Relaxed surfaces of IrPd8RhAg6Li4In12 (F-43m)

Miller indices refer to the conventional cell with roughly a = 13.1 Å. A slab's termination, or an adsorbate's site, needn't be the most stable one. Unless it was free, the lattice is the bulk crystal's, which may come from another functional.

A (110) slab (18 Ag, 36 In, 3 Ir, 12 Li, 24 Pd and 3 Rh atoms), relaxed in r2SCAN+rVV10 with the first 32 atoms held:
96
Lattice="9.16 0 0 0 12.9543 0 0 0 25.9833" pbc="T T F"
In 4.58 1.713 11.78
Ag 2.259 0 11.882
Ag 6.901 0 11.882
In 0 1.576 11.852
In 0 4.842 11.935
Li 4.58 4.832 11.876
Ag 2.321 6.477 11.945
Ag 6.839 6.477 11.945
Pd 2.336 9.716 11.867
Pd 6.824 9.716 11.867
In 4.58 11.319 11.891
Pd 2.244 3.239 11.959
Pd 6.916 3.239 11.959
In 4.58 8.053 11.975
In 0 8.191 12.046
Li 0 11.309 11.95
Pd 4.58 0 14.203
Pd 0 0.065 14.203
In 2.268 1.635 14.203
In 6.892 1.635 14.203
Rh 0 3.239 14.203
Ag 4.58 3.283 14.203
In 2.352 4.901 14.203
In 6.808 4.901 14.203
Pd 0 6.412 14.203
Ir 4.58 6.477 14.203
Li 2.253 8.123 14.203
Li 6.907 8.123 14.203
Pd 0 9.716 14.203
Ag 4.58 9.671 14.203
In 2.157 11.241 14.203
In 7.003 11.241 14.203
In 0 8.307 6.972
In 0 4.799 7.125
In 4.58 8.067 7.198
In 4.58 11.241 7.24
Li 0 11.338 7.249
Li 4.58 4.812 7.267
Ag 2.184 6.521 7.275
Ag 6.976 6.521 7.275
Ag 2.404 0.128 7.378
Ag 6.756 0.128 7.378
In 0 1.472 7.391
In 4.58 1.833 7.357
Pd 2.173 3.124 7.529
Pd 6.987 3.124 7.529
Pd 2.347 9.638 7.475
Pd 6.813 9.638 7.475
Ag 0 3.19 9.607
Pd 4.58 3.302 9.635
In 2.377 4.815 9.591
In 6.783 4.815 9.591
Pd 4.58 6.499 9.579
In 2.328 8.098 9.635
In 6.832 8.098 9.635
Ag 0 9.76 9.584
In 2.271 11.378 9.563
In 6.889 11.378 9.563
Pd 4.58 12.931 9.628
Li 2.311 1.625 9.659
Li 6.849 1.625 9.659
Rh 4.58 9.684 9.74
Ir 0 12.875 9.689
Pd 0 6.573 9.832
In 0 8.196 16.338
Li 0 11.218 16.341
In 0 4.84 16.434
Li 4.58 4.962 16.379
In 4.58 8.038 16.416
In 4.58 11.263 16.421
Pd 2.281 3.269 16.499
Pd 6.88 3.269 16.499
Ag 2.292 6.52 16.478
Ag 6.868 6.52 16.478
Pd 2.306 9.682 16.507
Pd 6.854 9.682 16.507
In 0 1.641 16.632
In 4.58 1.684 16.643
Ag 2.237 12.888 16.567
Ag 6.923 12.888 16.567
Pd 4.58 3.617 18.417
Ir 0 12.573 18.372
Pd 0 6.63 18.549
Rh 4.58 9.668 18.564
Pd 4.58 12.738 18.564
Pd 4.58 6.511 18.657
Ag 0 9.69 18.731
Ag 0 3.435 18.847
Li 2.226 1.53 18.898
Li 6.934 1.53 18.898
In 2.332 4.924 18.939
In 6.828 4.924 18.939
In 2.387 8.114 19.037
In 6.773 8.114 19.037
In 2.312 11.302 19.001
In 6.848 11.302 19.001

A (331) slab (24 Ag, 48 In, 4 Ir, 16 Li, 32 Pd and 4 Rh atoms), relaxed in r2SCAN+rVV10 with the first 48 atoms held:
128
Lattice="9.16 0 0 4.58 19.9639 0 0 0 25.9443" pbc="T T F"
In 6.808 18.43 10.923
In 11.512 18.43 10.923
In 4.58 8.378 11.003
In 9.16 8.528 11.041
Ag 2.321 6.837 11.335
Ag 6.839 6.837 11.335
Rh 9.16 16.812 11.304
Ag 4.58 16.855 11.294
Li 4.58 5.22 11.646
In 9.16 5.243 11.701
In 6.892 15.251 11.672
In 11.428 15.251 11.672
Pd 4.58 13.659 12.047
Pd 9.16 13.723 12.032
Pd 2.244 3.688 12.092
Pd 6.916 3.688 12.092
In 4.58 2.163 12.268
In 9.16 2.045 12.369
In 7.003 11.992 12.44
In 11.317 11.992 12.44
Ag 2.259 0.518 12.76
Ag 6.901 0.518 12.76
Ag 4.58 10.464 12.8
Pd 9.16 10.507 12.79
In 9.16 18.893 13.144
Li 2.253 8.957 13.156
Li 6.907 8.957 13.156
Li 4.58 18.896 13.204
Pd 9.16 7.292 13.548
Ir 4.58 7.355 13.533
Pd 6.916 17.326 13.489
Pd 11.404 17.326 13.489
In 2.352 5.821 13.895
In 6.808 5.821 13.895
In 9.16 15.733 13.975
In 4.58 15.883 14.013
Ag 4.58 4.246 14.266
Rh 9.16 4.203 14.276
Ag 6.901 14.192 14.307
Ag 11.419 14.192 14.307
In 2.268 2.642 14.644
In 6.892 2.642 14.644
Li 9.16 12.575 14.618
In 4.58 12.599 14.673
Pd 4.58 1.051 15.019
Pd 9.16 1.114 15.004
Pd 6.824 11.043 15.064
Pd 11.496 11.043 15.064
Li 7.182 13.974 7.175
Li 11.138 13.974 7.174
Li 4.581 4.24 7.314
In 9.161 4.276 7.347
In 6.841 10.971 7.83
In 11.477 10.97 7.828
Pd 2.168 2.512 7.927
Pd 6.993 2.513 7.927
Pd 4.578 12.479 7.857
In 4.581 1.254 8.009
In 9.16 0.892 8.051
Ir 9.159 12.336 8.149
Ag 9.159 9.459 8.407
Ag 6.969 19.532 8.369
Ag 11.351 19.534 8.37
In 2.399 7.84 8.456
In 6.759 7.839 8.453
Rh 4.579 9.485 8.543
In 9.16 17.779 8.581
Li 4.58 17.889 8.651
In 4.581 15.005 8.751
Pd 4.579 6.358 9.164
Pd 9.16 6.534 9.155
Pd 6.91 16.335 9.208
Pd 11.411 16.334 9.208
In 9.16 14.74 9.296
In 2.352 4.757 9.386
In 6.809 4.759 9.383
Ag 6.823 13.187 9.739
Ag 11.496 13.185 9.739
Pd 4.581 3.301 9.805
Ag 9.159 3.026 9.88
Li 2.342 1.587 10.263
Li 6.818 1.587 10.263
In 4.582 11.529 10.28
Li 9.16 11.522 10.411
Pd 2.303 9.941 10.562
Pd 6.857 9.937 10.562
Pd 9.159 19.907 10.595
Ir 4.58 19.916 10.665
In 9.161 9.561 15.223
In 4.579 9.391 15.325
In 6.754 19.393 15.38
In 11.56 19.4 15.382
Ag 2.272 7.961 15.668
Ag 6.887 7.965 15.667
Pd 4.574 17.923 15.697
Ag 9.16 17.902 15.762
Li 4.58 6.397 15.947
In 9.159 6.251 16.028
Li 6.864 16.325 15.976
Li 11.456 16.323 15.976
Ir 9.162 14.536 16.457
Pd 4.583 14.628 16.542
Pd 6.924 4.646 16.557
Pd 2.239 4.654 16.551
In 9.164 3.052 17.041
In 6.86 13.091 16.986
In 11.463 13.091 16.987
In 4.578 3.171 17.067
Rh 4.58 11.431 17.069
Ag 2.338 1.46 17.318
Ag 6.826 1.472 17.32
Ag 9.162 11.524 17.267
Pd 9.16 8.45 17.704
Li 4.58 19.895 17.697
Pd 6.982 18.27 17.788
Pd 11.349 18.265 17.785
Pd 4.582 8.425 17.853
In 2.369 10.038 17.867
In 6.793 10.04 17.866
In 9.166 19.919 18.012
Pd 4.58 5.557 18.155
In 4.586 17.003 18.224
In 9.164 16.644 18.266
In 2.338 6.921 18.396
In 6.824 6.918 18.393
Ag 6.77 15.415 18.355
Ag 11.561 15.415 18.355
Ag 9.161 5.426 18.604

A (111) slab (12 Ag, 24 In, 2 Ir, 8 Li, 16 Pd and 2 Rh atoms), relaxed in r2SCAN+rVV10 with the first 24 atoms held:
64
Lattice="9.16 0 0 -4.58 7.9328 0 0 0 28.4641" pbc="T T F"
Pd 4.58 2.644 11.89
Pd 0 2.697 11.852
Pd -2.244 6.584 11.852
Pd 2.244 6.584 11.852
In 2.157 1.245 12.879
In 7.003 1.245 12.879
In 0 5.289 12.9
In 4.58 5.442 12.879
Pd 0 0 13.759
Ag -2.259 3.984 13.785
Ag 2.259 3.984 13.785
Ag 0 7.897 13.785
Li 0 2.601 14.679
In 4.58 2.644 14.721
Li -2.327 6.632 14.679
Li 2.327 6.632 14.679
Ir 0 5.289 15.629
Pd 2.336 1.349 15.667
Pd 6.824 1.349 15.667
Pd 4.58 5.235 15.667
In 0 0 16.401
In -2.228 4.002 16.539
In 2.228 4.002 16.539
In 0 7.862 16.539
Li 1.985 1.146 7.204
Li 7.175 1.146 7.204
Li 4.58 5.641 7.204
In 0 5.289 7.26
In 4.58 2.644 8.089
Pd -2.255 3.987 8.301
Pd 2.255 3.987 8.301
Pd 0 7.893 8.301
Ir 0 0 8.688
In 0 2.638 8.957
In -2.295 6.614 8.957
In 2.295 6.614 8.957
Ag 2.364 1.365 9.912
Ag 6.796 1.365 9.912
Ag 4.58 5.204 9.912
Rh 0 5.289 10.134
In -2.282 3.971 10.972
In 2.282 3.971 10.972
In 0 7.924 10.972
Li 0 0 11.139
Ag 0 2.662 17.463
Ag -2.275 6.602 17.463
Ag 2.275 6.602 17.463
Rh 4.58 2.644 17.579
Li 0 5.289 18.271
In 2.322 1.34 18.381
In 6.838 1.34 18.381
In 4.58 5.252 18.381
Pd 0 0 19.548
Pd 4.58 0.064 19.458
Pd 2.346 3.934 19.458
Pd 6.814 3.934 19.458
In 0 2.715 20.408
In -2.229 6.575 20.408
In 2.229 6.575 20.408
In 4.58 2.644 20.497
Pd 0 5.289 20.675
Ag 2.249 1.299 21.142
Ag 6.911 1.299 21.142
Ag 4.58 5.335 21.142

A (311) slab (18 Ag, 36 In, 3 Ir, 12 Li, 24 Pd and 3 Rh atoms), relaxed in r2SCAN+rVV10 with the first 36 atoms held:
96
Lattice="9.16 0 0 -4.58 15.1902 0 0 0 26.0235" pbc="T T F"
In 0 0.161 11.012
In -2.228 7.614 11.001
In 2.228 7.614 11.001
In 4.58 0.037 11.106
Pd 2.336 4.875 11.548
Pd 6.824 4.875 11.548
Pd 4.58 12.428 11.528
Pd 0 12.456 11.47
Li 2.253 2.083 11.993
Li 6.907 2.083 11.993
In 4.58 9.64 12.021
Li 0 9.689 12.056
Ag 0 6.924 12.465
Rh 4.58 6.905 12.505
Ag -2.259 14.528 12.518
Ag 2.259 14.528 12.518
In 0 4.062 12.851
In 4.58 4.069 13.006
In -2.157 11.698 13.078
In 2.157 11.698 13.078
Pd 0 1.353 13.54
Ir 4.58 1.381 13.481
Pd -2.336 8.934 13.462
Pd 2.336 8.934 13.462
In 2.312 6.221 13.955
In 6.848 6.221 13.955
Li 0 13.765 13.978
In 4.58 13.823 13.993
Ag 2.321 3.424 14.444
Ag 6.839 3.424 14.444
Pd 0 11.047 14.458
Ag 4.58 11.029 14.498
In 2.352 0.709 14.907
In 6.808 0.709 14.907
In 0 8.446 14.918
In 4.58 8.323 15.012
In 0 7.012 7.601
Pd -2.316 11.945 7.847
Pd 2.316 11.945 7.847
In 4.58 1.166 8.036
Pd 4.58 3.948 8.036
Pd 0 4.411 7.991
Li 0 1.407 8.135
Li -2.241 9.004 8.113
Li 2.241 9.004 8.113
Ag 2.446 6.062 8.452
Ag 6.714 6.062 8.452
In 4.58 10.756 8.534
Ag 4.58 13.689 8.536
In 0 11.02 8.805
Rh 0 13.81 8.841
In 2.183 3.326 9.059
In 6.977 3.326 9.059
Pd 2.291 0.659 9.594
Pd 6.869 0.659 9.594
Pd 4.58 8.292 9.667
Ir 0 8.489 9.772
In 4.58 5.603 10.125
In -2.296 13.194 10.083
In 2.296 13.194 10.083
Li 0 5.531 10.181
Pd 0 2.771 10.502
Ag -2.269 10.378 10.474
Ag 2.269 10.378 10.474
Ag 4.58 2.734 10.622
Pd 0 5.494 15.223
Pd 4.58 5.549 15.431
Pd -2.31 13.172 15.452
Pd 2.31 13.172 15.452
Li 4.58 2.644 15.78
Li -2.238 10.387 15.859
Li 2.238 10.387 15.859
In 0 2.707 15.976
Ag 0 14.995 16.243
Rh 0 0.011 16.302
Ag -2.232 7.608 16.425
Ag 2.232 7.608 16.425
In 0 12.273 16.811
In 4.58 12.468 16.982
In 2.283 4.874 17.074
In 6.877 4.874 17.074
Pd 2.258 2.1 17.326
Pd 6.902 2.1 17.326
Ir 4.58 9.769 17.253
Pd 0 9.572 17.489
Pd 4.58 3.921 17.839
Li 4.58 6.927 17.889
In -2.505 14.658 18.002
In 2.505 14.658 18.002
In 0 6.841 18.172
Ag -2.237 11.86 18.281
Ag 2.237 11.86 18.281
Ag 0 3.99 18.421
In 4.58 1.412 18.579
In -2.436 9.182 18.695
In 2.436 9.182 18.695
